Relaxed point defects in VMg3O4 (P2/c)

Each is one defect in a periodic cell, named by the atoms that it adds and removes. Nearby atoms may have rearranged, and its site needn't be the most stable one. Unless it was free, the lattice is the bulk crystal's, which may come from another functional.

One V vacancy (Mg36O48V11, net moment 1 μB), relaxed in r2SCAN+U:
95
Lattice="-8.6847 0 -4.8932 6.9251 -5.996 -4.8533 -22.5349 0 4.8135" pbc="T T T"
O -9.177 -5.19 -7.336
O -6.507 -3.732 -7.295
O -3.975 -5.309 -7.193
Mg -3.009 -3.751 -6.152
Mg -16.062 -5.236 -6.134
Mg -10.854 -5.236 -6.113
Mg -5.67 -5.234 -6.096
Mg -0.493 -5.209 -6.149
Mg -8.253 -3.739 -6.103
Mg -5.639 -2.265 -6.097
O -9.957 -0.835 -5.016
O -17.738 -5.19 -4.911
O -12.54 -5.202 -4.901
O -7.323 -5.213 -4.885
O -2.15 -5.236 -4.903
O -15.198 -3.722 -4.922
O -9.987 -3.726 -4.916
O -4.791 -3.723 -4.891
O 0.426 -3.724 -4.868
O -12.57 -2.252 -4.886
O -7.406 -2.228 -4.875
O 3.104 -5.217 -4.848
V -19.535 -5.269 -3.704
V -14.319 -5.258 -3.69
V -9.115 -5.27 -3.677
V -3.911 -5.258 -3.663
Mg -22.209 -3.771 -3.7
Mg -16.925 -3.732 -3.68
Mg -11.714 -3.731 -3.693
Mg -6.516 -3.731 -3.66
Mg -1.305 -3.732 -3.673
Mg -19.541 -2.272 -3.696
Mg -14.309 -2.246 -3.679
Mg -9.115 -2.212 -3.677
Mg -3.921 -2.246 -3.674
Mg -11.652 -0.722 -3.694
Mg -6.578 -0.722 -3.659
V 1.304 -5.269 -3.65
O -21.334 -5.217 -2.505
O -10.908 -5.213 -2.469
O -5.69 -5.202 -2.453
O -18.657 -3.724 -2.485
O -13.44 -3.723 -2.462
O -21.24 -2.251 -2.516
O -16.056 -2.256 -2.519
O -5.66 -2.252 -2.467
O -10.824 -2.228 -2.478
O -18.598 -0.77 -2.49
O -13.392 -0.786 -2.467
O -16.081 -5.236 -2.45
O -8.243 -3.726 -2.437
O -3.032 -3.722 -2.431
O -23.806 -3.645 -2.417
O -0.387 -2.203 -2.416
O -2.994 -0.775 -2.448
O -8.274 -0.835 -2.337
Mg -12.56 -5.234 -1.257
Mg -20.383 -3.73 -1.27
Mg -12.592 -2.265 -1.256
Mg -22.977 -2.237 -1.273
Mg -17.789 -2.237 -1.266
V -25.579 -0.726 -1.282
V -20.383 -0.715 -1.27
V -15.186 -0.726 -1.258
V -9.955 -0.696 -1.3
Mg -17.738 -5.209 -1.204
Mg -15.222 -3.751 -1.201
Mg -9.977 -3.739 -1.25
Mg -4.773 -3.724 -1.23
Mg -7.36 -2.26 -1.222
Mg -2.186 -2.26 -1.238
V -4.773 -0.712 -1.23
O -14.256 -5.309 -0.16
O -11.723 -3.732 -0.058
O -16.96 -3.645 -0.123
O -27.374 -0.786 -0.073
O -11.683 -0.794 -0.067
O -24.71 -2.256 -0.02
O -19.525 -2.251 -0.024
O -14.3 -2.271 -0.023
O -9.159 -2.203 -0.044
O -22.167 -0.77 -0.049
O -16.966 -0.759 -0.046
O -6.552 -0.775 -0.012
Mg -18.556 -3.771 1.161
Mg -21.225 -2.272 1.156
Mg -16.04 -2.342 1.177
Mg -18.635 -0.765 1.162
Mg -13.445 -0.765 1.191
Mg -23.855 -0.741 1.157
Mg -8.226 -0.741 1.196
O -17.78 -2.271 2.377
O -20.397 -0.794 2.42
O -15.114 -0.759 2.399
V -22.126 -0.696 3.654
